Relaxed point defects in CsScZnTe3 (Cmcm)

Each is one defect in a periodic cell, named by the atoms that it adds and removes. Nearby atoms may have rearranged, and its site needn't be the most stable one. Unless it was free, the lattice is the bulk crystal's, which may come from another functional.

Sc in place of one Te atom (Cs8Sc9Te23Zn8, charge +4, atomic moments summing to 0.5 μB), loosely relaxed in r2SCAN:
48
Lattice="6.4326 -8.5461 0 4.2884 0 -11.3276 10.7209 8.5461 0" pbc="T T T"
Sc 8.85 -0.02 -11.237
Te 10.926 -1.945 -10.769
Te 14.965 -1.9 -10.78
Te 12.711 6.57 -10.843
Te 7.17 -2.371 -10.262
Sc 6.076 -0.167 -9.017
Zn 19.075 -0.703 -8.62
Te 17.098 1.054 -8.575
Cs 15.008 4.28 -8.611
Cs 9.287 -5.209 -8.495
Zn 10.919 -0.599 -8.536
Zn 14.959 -0.577 -8.524
Te 8.619 1.08 -8.458
Te 12.87 1.11 -8.519
Cs 13.002 -4.156 -8.429
Cs 10.723 4.33 -8.422
Zn 8.32 -1.73 -7.959
Te 6.065 -1.6 -6.472
Te 10.347 -2.05 -6.37
Te 12.837 6.785 -6.287
Te 14.896 -1.842 -6.245
Sc 17.023 0.108 -5.767
Sc 12.85 0.193 -5.696
Sc 8.394 0.22 -5.513
Sc 4.048 0.145 -5.241
Te 10.585 2.038 -5.158
Te 14.911 2.1 -5.157
Te 6.174 2.112 -5.109
Te 8.399 -6.491 -4.845
Te 12.694 -0.943 -2.967
Zn 14.816 0.696 -2.966
Cs 12.678 4.396 -3.017
Cs 6.276 -4.1 -2.874
Te 16.952 -0.994 -2.918
Te 8.424 -0.885 -2.872
Zn 10.6 0.732 -2.896
Cs 8.416 4.364 -2.902
Zn 6.299 0.766 -2.82
Te 4.148 -0.951 -2.652
Cs 10.538 -4.17 -2.61
Zn 1.911 0.591 -2.647
Te 10.657 2.083 -0.66
Te 14.776 2.098 -0.729
Te 6.399 2.06 -0.55
Sc 16.6 0.069 -0.318
Te 8.341 -6.969 -0.124
Sc 12.67 0.058 -0.132
Sc 8.615 0.122 -0.019

Sc in place of one Cs atom (Cs7Sc9Te24Zn8, charge +2), relaxed in r2SCAN:
48
Lattice="6.4326 -8.5461 0 4.2884 0 -11.3276 10.7209 8.5461 0" pbc="T T T"
Sc 8.585 -0.155 -11.305
Sc 4.401 0.004 -11.305
Te 6.372 -2.083 -10.766
Te 10.774 -2.1 -10.764
Te 15.126 -1.967 -10.621
Te 12.749 6.563 -10.62
Te 10.922 -7.502 -8.49
Cs 8.607 -4.372 -8.501
Cs 13.128 -4.399 -8.503
Sc 17.134 -1.89 -8.501
Zn 6.513 -0.783 -8.5
Zn 10.703 -0.8 -8.503
Zn 19.64 -0.48 -8.486
Zn 14.669 -0.394 -8.514
Te 8.611 0.853 -8.503
Te 17.15 0.947 -8.504
Te 12.619 1.097 -8.516
Cs 14.872 4.147 -8.498
Te 15.114 -1.959 -6.39
Te 12.737 6.538 -6.376
Te 6.397 -2.099 -6.244
Te 10.796 -2.086 -6.233
Sc 8.583 -0.153 -5.689
Sc 12.741 0.025 -5.718
Sc 4.398 -0.053 -5.618
Sc 17.148 0.081 -5.478
Te 8.628 -6.654 -5.1
Te 6.48 1.852 -5.083
Te 10.654 1.897 -5.092
Te 14.958 1.93 -5.103
Cs 6.456 -4.308 -2.855
Cs 10.75 -4.317 -2.858
Te 4.268 -1.116 -2.872
Te 12.879 -1.05 -2.873
Te 8.594 -1.11 -2.803
Zn 6.429 0.507 -2.827
Zn 2.17 0.558 -2.837
Zn 10.686 0.564 -2.848
Zn 15.002 0.605 -2.842
Cs 8.545 4.232 -2.819
Cs 12.835 4.234 -2.837
Te 10.701 7.489 -2.808
Te 8.647 -6.656 -0.591
Te 6.374 1.864 -0.593
Te 10.678 1.906 -0.579
Te 15.065 1.926 -0.577
Sc 12.874 0.084 -0.209
Sc 8.46 -0.026 -0.047

Sc in place of one Cs atom (Cs7Sc9Te24Zn8, charge +1, atomic moments summing to 0.7 μB), loosely relaxed in r2SCAN:
48
Lattice="6.4326 -8.5461 0 4.2884 0 -11.3276 10.7209 8.5461 0" pbc="T T T"
Sc 8.587 -0.145 -11.309
Sc 4.367 -0.021 -11.31
Te 6.388 -2.077 -10.762
Te 10.763 -2.093 -10.765
Te 15.096 -1.949 -10.659
Te 12.782 6.578 -10.656
Te 10.916 -7.503 -8.49
Cs 8.609 -4.376 -8.498
Cs 13.12 -4.382 -8.506
Sc 17.142 -1.806 -8.492
Zn 6.508 -0.775 -8.497
Zn 10.699 -0.79 -8.505
Zn 19.615 -0.465 -8.494
Zn 14.673 -0.411 -8.511
Te 8.605 0.86 -8.502
Te 17.146 0.996 -8.51
Te 12.628 1.089 -8.515
Cs 14.862 4.158 -8.495
Te 15.077 -1.945 -6.351
Te 12.779 6.563 -6.345
Te 6.407 -2.092 -6.24
Te 10.777 -2.082 -6.236
Sc 8.586 -0.144 -5.685
Sc 12.777 0.005 -5.708
Sc 4.363 -0.067 -5.63
Sc 17.147 0.03 -5.515
Te 8.623 -6.649 -5.09
Te 6.471 1.842 -5.082
Te 10.66 1.882 -5.094
Te 14.969 1.935 -5.097
Cs 6.457 -4.318 -2.854
Te 4.273 -1.122 -2.865
Te 12.879 -1.06 -2.881
Cs 10.751 -4.324 -2.844
Te 8.594 -1.114 -2.81
Zn 2.169 0.549 -2.839
Zn 6.431 0.498 -2.828
Zn 10.696 0.555 -2.846
Zn 15.003 0.6 -2.842
Cs 8.545 4.231 -2.825
Cs 12.839 4.229 -2.842
Te 10.703 7.487 -2.798
Te 8.635 -6.675 -0.586
Te 6.39 1.852 -0.595
Te 10.685 1.91 -0.59
Te 15.06 1.926 -0.58
Sc 12.876 0.041 -0.18
Sc 8.498 -0.041 -0.038

Sc in place of one Zn atom (Cs8Sc9Te24Zn7, charge +1), loosely relaxed in r2SCAN:
48
Lattice="6.4326 -8.5461 0 4.2884 0 -11.3276 10.7209 8.5461 0" pbc="T T T"
Sc 17.187 -0.012 -11.308
Te 6.416 -1.977 -10.776
Te 10.716 -1.953 -10.778
Te 15.024 -1.985 -10.777
Te 12.862 6.558 -10.767
Te 10.691 -7.57 -8.503
Cs 8.551 -4.338 -8.498
Cs 12.84 -4.29 -8.494
Zn 6.341 -0.702 -8.497
Zn 15.104 -0.709 -8.497
Zn 19.294 -0.668 -8.503
Sc 10.717 -0.419 -8.506
Te 13.048 1.047 -8.501
Te 17.178 0.976 -8.502
Te 8.39 1.057 -8.496
Cs 10.729 4.227 -8.494
Cs 15.046 4.274 -8.501
Te 6.418 -1.975 -6.214
Te 10.715 -1.952 -6.227
Te 15.029 -1.987 -6.221
Te 12.867 6.558 -6.237
Sc 4.253 -0.006 -5.692
Sc 17.178 -0.016 -5.661
Sc 8.486 0.028 -5.594
Sc 12.957 0.014 -5.568
Te 8.572 -6.577 -5.093
Te 10.717 1.945 -5.134
Te 6.4 1.973 -5.061
Te 15.035 1.976 -5.093
Zn 10.74 0.647 -2.863
Cs 12.867 4.31 -2.874
Cs 6.421 -4.232 -2.822
Cs 10.734 -4.24 -2.831
Te 4.276 -0.997 -2.84
Te 8.585 -1.003 -2.836
Te 12.877 -1.002 -2.833
Zn 2.126 0.649 -2.837
Zn 6.421 0.632 -2.803
Zn 15.028 0.641 -2.833
Cs 8.586 4.3 -2.831
Te 10.725 7.545 -2.836
Te 8.556 -6.565 -0.578
Te 10.763 1.974 -0.603
Te 15.013 1.965 -0.577
Te 6.445 1.938 -0.536
Sc 4.198 0.016 -0.104
Sc 8.679 0.025 -0.082
Sc 17.13 -0.015 -0.013

One Zn vacancy (Cs16Sc16Te48Zn15, charge -2), relaxed in r2SCAN:
95
Lattice="8.5767 0 -11.3276 -8.5767 0 -11.3276 0 17.0922 0" pbc="T T T"
Sc -0.001 17.088 -22.649
Te -0.004 6.539 -22.162
Te -0.001 1.016 -19.823
Cs -2.087 4.402 -19.824
Cs 2.08 4.408 -19.825
Te -2.129 9.464 -19.824
Te 2.126 9.465 -19.824
Cs -0.002 12.604 -19.824
Zn -2.141 16.467 -19.823
Zn 2.14 16.467 -19.824
Te -2.142 15.119 -17.577
Te 2.142 15.12 -17.577
Te -0.003 6.539 -17.484
Sc -2.057 8.475 -17.103
Sc 2.05 8.474 -17.104
Sc -4.284 17.089 -16.994
Sc -0.001 17.087 -16.997
Sc 4.283 17.089 -16.993
Te -2.146 1.959 -16.412
Te 2.142 1.959 -16.412
Te -4.266 10.495 -16.44
Te -0.004 10.507 -16.422
Te 4.259 10.492 -16.441
Zn -2.144 0.619 -14.164
Zn 2.142 0.62 -14.163
Zn 6.433 0.619 -14.154
Cs -4.289 4.411 -14.161
Cs -0.001 4.436 -14.206
Cs 4.288 4.412 -14.157
Te -2.155 7.578 -14.15
Te 6.422 7.578 -14.171
Zn -4.29 9.204 -14.16
Zn -0.001 9.177 -14.164
Zn 4.287 9.205 -14.159
Cs -6.418 12.744 -14.165
Cs -2.164 12.745 -14.154
Cs 2.159 12.747 -14.151
Cs 6.412 12.746 -14.166
Te -4.29 16.072 -14.16
Te -0.001 16.069 -14.161
Te 4.287 16.072 -14.159
Te 2.152 7.578 -14.149
Te -6.433 1.959 -11.907
Te -2.145 1.961 -11.913
Te 2.145 1.96 -11.912
Te 6.431 1.959 -11.907
Te -4.316 10.492 -11.878
Te -0.003 10.515 -11.891
Te 4.312 10.495 -11.878
Sc -2.172 8.549 -11.346
Sc 2.165 8.55 -11.347
Sc -4.295 17.089 -11.325
Sc -0.001 17.09 -11.332
Sc 4.293 17.089 -11.325
Sc -6.527 8.473 -11.216
Sc 6.519 8.475 -11.216
Te -4.272 6.567 -10.75
Te -0.005 6.58 -10.764
Te 4.265 6.572 -10.749
Te -6.438 15.12 -10.742
Te -2.147 15.125 -10.743
Te 2.146 15.126 -10.744
Te 6.433 15.12 -10.742
Te -4.299 1.021 -8.495
Te -0.001 1.013 -8.496
Te 4.297 1.02 -8.496
Cs -2.154 4.314 -8.497
Cs 2.148 4.312 -8.496
Zn -0.002 7.897 -8.496
Zn -4.308 7.951 -8.498
Zn 4.299 7.957 -8.495
Te -2.125 9.528 -8.497
Te 2.115 9.532 -8.496
Cs -4.312 12.636 -8.496
Cs 4.306 12.639 -8.496
Cs -0.003 12.706 -8.497
Zn -2.153 16.474 -8.496
Zn 2.151 16.474 -8.496
Te -4.271 6.57 -6.243
Te 0 6.58 -6.228
Te 4.266 6.57 -6.242
Te -2.146 15.125 -6.248
Te 2.146 15.125 -6.248
Sc -0.001 17.09 -5.66
Sc -2.172 8.549 -5.646
Sc 2.166 8.55 -5.646
Te -2.146 1.961 -5.077
Te 2.143 1.96 -5.079
Te -0.004 10.515 -5.102
Zn 2.142 0.619 -2.828
Cs -0.003 4.436 -2.783
Te 2.152 7.576 -2.842
Zn -0.001 9.177 -2.83
Te -0.001 16.069 -2.83
Te -0.002 10.504 -0.571

One Cs vacancy (Cs15Sc16Te48Zn16, charge -1), relaxed in r2SCAN:
95
Lattice="8.5767 0 -11.3276 -8.5767 0 -11.3276 0 17.0922 0" pbc="T T T"
Sc -0.002 0.021 -22.647
Te -0.003 6.556 -22.091
Te -0.006 1.008 -19.823
Zn -0.001 7.878 -19.823
Te -2.112 9.534 -19.823
Te 2.104 9.543 -19.823
Zn -2.134 16.441 -19.824
Zn 2.127 16.444 -19.824
Te -0.002 6.557 -17.556
Te -2.12 15.154 -17.554
Te 2.122 15.156 -17.554
Sc -4.263 0.003 -17
Sc -0.002 0.022 -16.999
Sc 4.262 0.004 -16.995
Sc -2.135 8.543 -17.003
Sc 2.132 8.543 -17.005
Te -2.15 1.992 -16.412
Te 2.145 1.993 -16.41
Te -4.285 10.509 -16.413
Te -0.002 10.497 -16.43
Te 4.28 10.508 -16.415
Zn -2.145 0.647 -14.159
Zn 2.145 0.646 -14.158
Cs -4.291 4.313 -14.159
Cs 4.288 4.312 -14.162
Te -2.146 7.54 -14.156
Te 2.145 7.542 -14.157
Zn -4.288 9.172 -14.158
Zn 0 9.178 -14.176
Zn 4.288 9.173 -14.158
Cs -2.139 12.865 -14.19
Cs 2.137 12.866 -14.189
Te -4.289 16.104 -14.161
Te 0 16.106 -14.157
Te 4.288 16.102 -14.157
Cs -0.003 4.314 -14.143
Cs -6.44 12.865 -14.13
Cs 6.436 12.866 -14.131
Te -6.431 1.992 -11.908
Te -2.141 1.967 -11.894
Te 2.143 1.967 -11.893
Te 6.428 1.992 -11.907
Te -4.294 10.507 -11.902
Te 0 10.509 -11.911
Te 4.294 10.509 -11.903
Sc -4.315 0.003 -11.323
Sc 4.312 0.002 -11.32
Sc -6.446 8.543 -11.312
Sc -2.151 8.548 -11.33
Sc 2.149 8.549 -11.33
Sc 6.441 8.542 -11.314
Sc 0 17.085 -11.326
Te 4.283 6.577 -10.75
Te -2.163 15.127 -10.752
Te 2.158 15.126 -10.752
Te -6.456 15.156 -10.766
Te 6.453 15.152 -10.765
Te -4.29 6.583 -10.748
Te -0.003 6.591 -10.743
Te -4.292 0.996 -8.496
Te 0.002 0.998 -8.497
Te 4.287 1.002 -8.497
Cs -6.422 4.239 -8.496
Cs -2.147 4.232 -8.494
Cs 2.147 4.225 -8.494
Cs 6.419 4.23 -8.494
Zn -4.319 7.938 -8.495
Zn -0.002 7.943 -8.495
Zn 4.309 7.927 -8.495
Te -2.162 9.562 -8.496
Te 2.159 9.561 -8.495
Cs -4.523 12.778 -8.495
Cs 0 12.784 -8.496
Cs 4.518 12.782 -8.495
Zn -2.147 16.459 -8.496
Zn 2.148 16.455 -8.495
Te -4.286 6.583 -6.242
Te -0.001 6.591 -6.247
Te 4.285 6.578 -6.241
Te -2.161 15.127 -6.241
Te 2.162 15.124 -6.238
Sc -2.151 8.549 -5.661
Sc 2.148 8.549 -5.66
Sc 0 17.085 -5.667
Te -2.142 1.968 -5.098
Te 2.141 1.966 -5.099
Te -0.001 10.51 -5.079
Cs -0.003 4.314 -2.851
Zn -2.147 0.647 -2.833
Zn 2.144 0.646 -2.833
Te -2.147 7.541 -2.834
Te 2.145 7.542 -2.832
Zn -0.001 9.177 -2.815
Te -0.002 16.107 -2.835
Te 0 10.498 -0.562
